Relaxed structures from a DFT study of CO adsorbed on bare wurtzite ZnO(10-10)

They can include metastable forms and reference structures, such as a clean host or a free molecule. Learned potentials proposed many of the starting structures, and made any amorphous part.

A slab (CO65Zn64), relaxed in r2SCAN+rVV10 with the first 64 atoms held:
130
Lattice="12.9027 0 0 0 10.3924 0 0 0 26" pbc="T T F"
O 1.611 1.972 5
O 4.837 1.972 5
O 8.062 1.972 5
O 11.288 1.972 5
O 1.611 7.168 5
O 4.837 7.168 5
O 8.062 7.168 5
O 11.288 7.168 5
Zn 1.607 0.163 5.344
Zn 4.833 0.163 5.344
Zn 8.059 0.163 5.344
Zn 11.284 0.163 5.344
Zn 1.607 5.359 5.344
Zn 4.833 5.359 5.344
Zn 8.059 5.359 5.344
Zn 11.284 5.359 5.344
Zn 3.224 2.578 5.815
Zn 6.45 2.578 5.815
Zn 9.675 2.578 5.815
Zn 12.901 2.578 5.815
Zn 3.224 7.774 5.815
Zn 6.45 7.774 5.815
Zn 9.675 7.774 5.815
Zn 12.901 7.774 5.815
O 3.22 4.541 5.964
O 6.446 4.541 5.964
O 9.671 4.541 5.964
O 12.897 4.541 5.964
O 3.22 9.737 5.964
O 6.446 9.737 5.964
O 9.671 9.737 5.964
O 12.897 9.737 5.964
O 0.003 1.941 7.765
O 3.228 1.941 7.765
O 6.454 1.941 7.765
O 9.68 1.941 7.765
O 0.003 7.137 7.765
O 3.228 7.137 7.765
O 6.454 7.137 7.765
O 9.68 7.137 7.765
Zn -0.001 5.179 7.878
Zn 3.225 5.179 7.878
Zn 6.45 5.179 7.878
Zn 9.676 5.179 7.878
Zn -0.001 10.376 7.878
Zn 3.225 10.376 7.878
Zn 6.45 10.376 7.878
Zn 9.676 10.376 7.878
Zn 1.616 2.556 8.675
Zn 4.841 2.556 8.675
Zn 8.067 2.556 8.675
Zn 11.293 2.556 8.675
Zn 1.616 7.752 8.675
Zn 4.841 7.752 8.675
Zn 8.067 7.752 8.675
Zn 11.293 7.752 8.675
O 1.612 4.53 8.758
O 4.838 4.53 8.758
O 8.064 4.53 8.758
O 11.289 4.53 8.758
O 1.612 9.726 8.758
O 4.838 9.726 8.758
O 8.064 9.726 8.758
O 11.289 9.726 8.758
O 1.63 1.938 10.563
O 4.84 1.929 10.553
O 8.05 1.938 10.563
O 11.291 1.932 10.559
Zn 1.611 5.152 10.641
Zn 4.839 5.155 10.637
Zn 8.067 5.152 10.641
Zn 11.29 5.154 10.642
O 1.613 7.129 10.561
O 4.84 7.129 10.557
O 8.066 7.129 10.561
O 11.291 7.13 10.561
Zn 1.617 10.358 10.638
Zn 4.839 10.353 10.635
Zn 8.061 10.358 10.638
Zn 11.29 10.35 10.643
Zn 0.008 2.577 11.432
Zn 9.672 2.577 11.432
Zn 0.002 7.783 11.437
Zn 3.228 7.759 11.446
Zn 6.451 7.759 11.446
Zn 9.678 7.783 11.437
Zn 3.25 2.595 11.463
Zn 6.429 2.595 11.462
O 3.226 4.553 11.549
O 6.452 4.553 11.549
O 3.23 9.721 11.546
O 6.449 9.721 11.546
O -0.001 4.536 11.552
O 9.679 4.536 11.552
O 0.005 9.74 11.554
O 9.673 9.74 11.554
O 0.004 1.944 13.35
O 9.675 1.944 13.35
O 3.23 1.956 13.348
O 6.449 1.956 13.348
O 0.001 7.144 13.351
O 3.255 7.132 13.369
O 6.425 7.132 13.369
O 9.678 7.144 13.351
Zn 3.263 5.148 13.504
Zn 6.416 5.147 13.504
Zn 0.001 5.179 13.496
Zn 9.677 5.179 13.496
Zn 0.01 10.372 13.506
Zn 3.206 10.39 13.456
Zn 6.473 10.39 13.456
Zn 9.669 10.372 13.506
Zn 1.618 2.784 13.941
Zn 8.061 2.783 13.941
Zn 11.291 2.763 13.957
Zn 1.626 7.939 13.965
Zn 8.053 7.939 13.965
Zn 4.84 8.009 13.975
Zn 11.291 7.966 13.966
Zn 4.84 2.614 14.271
O 4.839 4.481 14.32
O 1.62 4.588 14.312
O 8.058 4.588 14.312
O 11.291 4.571 14.313
O 1.626 9.751 14.317
O 4.84 9.828 14.328
O 8.053 9.751 14.317
O 11.291 9.775 14.317
C 4.841 1.398 15.989
O 4.843 0.892 16.992

A slab (CO65Zn64), relaxed in r2SCAN+rVV10 with the first 64 atoms held:
130
Lattice="12.9027 0 0 0 10.3924 0 0 0 26" pbc="T T F"
O 1.611 1.972 5
O 4.837 1.972 5
O 8.062 1.972 5
O 11.288 1.972 5
O 1.611 7.168 5
O 4.837 7.168 5
O 8.062 7.168 5
O 11.288 7.168 5
Zn 1.607 0.163 5.344
Zn 4.833 0.163 5.344
Zn 8.059 0.163 5.344
Zn 11.284 0.163 5.344
Zn 1.607 5.359 5.344
Zn 4.833 5.359 5.344
Zn 8.059 5.359 5.344
Zn 11.284 5.359 5.344
Zn 3.224 2.578 5.815
Zn 6.45 2.578 5.815
Zn 9.675 2.578 5.815
Zn 12.901 2.578 5.815
Zn 3.224 7.774 5.815
Zn 6.45 7.774 5.815
Zn 9.675 7.774 5.815
Zn 12.901 7.774 5.815
O 3.22 4.541 5.964
O 6.446 4.541 5.964
O 9.671 4.541 5.964
O 12.897 4.541 5.964
O 3.22 9.737 5.964
O 6.446 9.737 5.964
O 9.671 9.737 5.964
O 12.897 9.737 5.964
O 0.003 1.941 7.765
O 3.228 1.941 7.765
O 6.454 1.941 7.765
O 9.68 1.941 7.765
O 0.003 7.137 7.765
O 3.228 7.137 7.765
O 6.454 7.137 7.765
O 9.68 7.137 7.765
Zn -0.001 5.179 7.878
Zn 3.225 5.179 7.878
Zn 6.45 5.179 7.878
Zn 9.676 5.179 7.878
Zn -0.001 10.376 7.878
Zn 3.225 10.376 7.878
Zn 6.45 10.376 7.878
Zn 9.676 10.376 7.878
Zn 1.616 2.556 8.675
Zn 4.841 2.556 8.675
Zn 8.067 2.556 8.675
Zn 11.293 2.556 8.675
Zn 1.616 7.752 8.675
Zn 4.841 7.752 8.675
Zn 8.067 7.752 8.675
Zn 11.293 7.752 8.675
O 1.612 4.53 8.758
O 4.838 4.53 8.758
O 8.064 4.53 8.758
O 11.289 4.53 8.758
O 1.612 9.726 8.758
O 4.838 9.726 8.758
O 8.064 9.726 8.758
O 11.289 9.726 8.758
O 1.629 1.938 10.563
O 4.84 1.929 10.553
O 8.049 1.938 10.563
O 11.29 1.932 10.559
Zn 1.61 5.152 10.641
Zn 4.839 5.155 10.637
Zn 8.067 5.152 10.641
Zn 11.29 5.154 10.642
O 1.613 7.129 10.561
O 4.84 7.129 10.557
O 8.066 7.129 10.561
O 11.291 7.13 10.561
Zn 1.616 10.358 10.637
Zn 4.839 10.353 10.635
Zn 8.06 10.358 10.638
Zn 11.29 10.35 10.644
Zn 0.007 2.577 11.432
Zn 9.671 2.576 11.433
Zn 0.001 7.783 11.438
Zn 3.228 7.758 11.446
Zn 6.451 7.76 11.446
Zn 9.677 7.783 11.437
Zn 3.25 2.596 11.462
Zn 6.428 2.595 11.464
O 3.226 4.554 11.549
O 6.452 4.553 11.549
O 3.229 9.721 11.545
O 6.448 9.722 11.547
O 9.678 4.536 11.552
O 12.901 4.536 11.552
O 0.004 9.74 11.554
O 9.673 9.74 11.554
O 0.003 1.943 13.35
O 3.228 1.956 13.346
O 6.448 1.956 13.35
O 9.673 1.943 13.35
O 0 7.145 13.351
O 3.253 7.132 13.369
O 6.424 7.132 13.37
O 9.678 7.144 13.351
Zn 3.262 5.147 13.504
Zn 6.415 5.147 13.505
Zn 0.001 5.179 13.497
Zn 9.677 5.179 13.496
Zn 0.009 10.372 13.506
Zn 3.204 10.39 13.453
Zn 6.472 10.391 13.458
Zn 9.668 10.372 13.506
Zn 1.617 2.783 13.94
Zn 8.059 2.783 13.942
Zn 11.29 2.763 13.957
Zn 1.625 7.939 13.966
Zn 8.053 7.939 13.966
Zn 4.839 8.009 13.975
Zn 11.29 7.966 13.966
Zn 4.838 2.614 14.272
O 4.838 4.48 14.32
O 1.62 4.588 14.313
O 8.058 4.588 14.313
O 11.29 4.571 14.313
O 1.626 9.752 14.317
O 4.837 9.828 14.328
O 8.052 9.751 14.318
O 11.29 9.774 14.318
C 4.794 1.393 15.986
O 4.736 0.887 16.988

A slab (CO65Zn64), relaxed in r2SCAN+rVV10 with the first 64 atoms held:
130
Lattice="12.9027 0 0 0 10.3924 0 0 0 26" pbc="T T F"
O 1.611 1.972 5
O 4.837 1.972 5
O 8.062 1.972 5
O 11.288 1.972 5
O 1.611 7.168 5
O 4.837 7.168 5
O 8.062 7.168 5
O 11.288 7.168 5
Zn 1.607 0.163 5.344
Zn 4.833 0.163 5.344
Zn 8.059 0.163 5.344
Zn 11.284 0.163 5.344
Zn 1.607 5.359 5.344
Zn 4.833 5.359 5.344
Zn 8.059 5.359 5.344
Zn 11.284 5.359 5.344
Zn 3.224 2.578 5.815
Zn 6.45 2.578 5.815
Zn 9.675 2.578 5.815
Zn 12.901 2.578 5.815
Zn 3.224 7.774 5.815
Zn 6.45 7.774 5.815
Zn 9.675 7.774 5.815
Zn 12.901 7.774 5.815
O 3.22 4.541 5.964
O 6.446 4.541 5.964
O 9.671 4.541 5.964
O 12.897 4.541 5.964
O 3.22 9.737 5.964
O 6.446 9.737 5.964
O 9.671 9.737 5.964
O 12.897 9.737 5.964
O 0.003 1.941 7.765
O 3.228 1.941 7.765
O 6.454 1.941 7.765
O 9.68 1.941 7.765
O 0.003 7.137 7.765
O 3.228 7.137 7.765
O 6.454 7.137 7.765
O 9.68 7.137 7.765
Zn -0.001 5.179 7.878
Zn 3.225 5.179 7.878
Zn 6.45 5.179 7.878
Zn 9.676 5.179 7.878
Zn -0.001 10.376 7.878
Zn 3.225 10.376 7.878
Zn 6.45 10.376 7.878
Zn 9.676 10.376 7.878
Zn 1.616 2.556 8.675
Zn 4.841 2.556 8.675
Zn 8.067 2.556 8.675
Zn 11.293 2.556 8.675
Zn 1.616 7.752 8.675
Zn 4.841 7.752 8.675
Zn 8.067 7.752 8.675
Zn 11.293 7.752 8.675
O 1.612 4.53 8.758
O 4.838 4.53 8.758
O 8.064 4.53 8.758
O 11.289 4.53 8.758
O 1.612 9.726 8.758
O 4.838 9.726 8.758
O 8.064 9.726 8.758
O 11.289 9.726 8.758
O 1.614 1.939 10.548
O 8.066 1.931 10.563
O 4.826 1.95 10.573
O 11.305 1.95 10.573
Zn 4.834 5.147 10.637
Zn 11.295 5.147 10.637
Zn 1.613 5.166 10.623
Zn 8.065 5.153 10.647
O 1.614 7.132 10.558
O 4.836 7.119 10.552
O 8.066 7.127 10.562
O 11.296 7.119 10.552
Zn 8.065 10.345 10.642
Zn 1.613 10.362 10.63
Zn 4.846 10.366 10.638
Zn 11.283 10.366 10.638
Zn 6.451 2.586 11.444
Zn 9.68 2.586 11.444
Zn 0.002 7.812 11.423
Zn 3.227 7.812 11.423
Zn 6.446 7.762 11.444
Zn 9.686 7.762 11.444
Zn 0.029 2.55 11.487
Zn 3.2 2.55 11.487
O 6.45 9.724 11.546
O 9.68 9.724 11.546
O 0 9.762 11.539
O 3.227 9.761 11.539
O 0.022 4.523 11.562
O 3.205 4.523 11.562
O 6.446 4.543 11.557
O 9.684 4.543 11.557
O 3.291 7.173 13.304
O 12.84 7.173 13.304
O 0.083 1.913 13.385
O 3.146 1.913 13.385
O 6.455 1.945 13.355
O 9.676 1.945 13.356
Zn 3.329 5.23 13.405
Zn 12.801 5.23 13.405
O 6.441 7.12 13.362
O 9.69 7.12 13.362
Zn 6.434 5.152 13.52
Zn 9.696 5.152 13.52
Zn 0.053 10.316 13.504
Zn 3.175 10.316 13.504
Zn 6.464 10.373 13.488
Zn 9.666 10.373 13.488
Zn 4.799 2.668 13.983
Zn 11.332 2.668 13.983
Zn 8.066 2.765 13.983
Zn 8.066 7.924 13.969
Zn 4.865 8.014 13.979
Zn 11.266 8.014 13.979
Zn 1.614 7.741 14.102
Zn 1.614 2.611 14.332
O 4.813 4.493 14.3
O 11.317 4.493 14.3
O 8.065 4.576 14.321
O 1.614 9.6 14.32
O 8.065 9.738 14.298
O 4.836 9.822 14.314
O 11.295 9.822 14.314
O 1.614 5.28 14.475
C 1.614 4.26 15.433
O 1.615 4.503 16.598
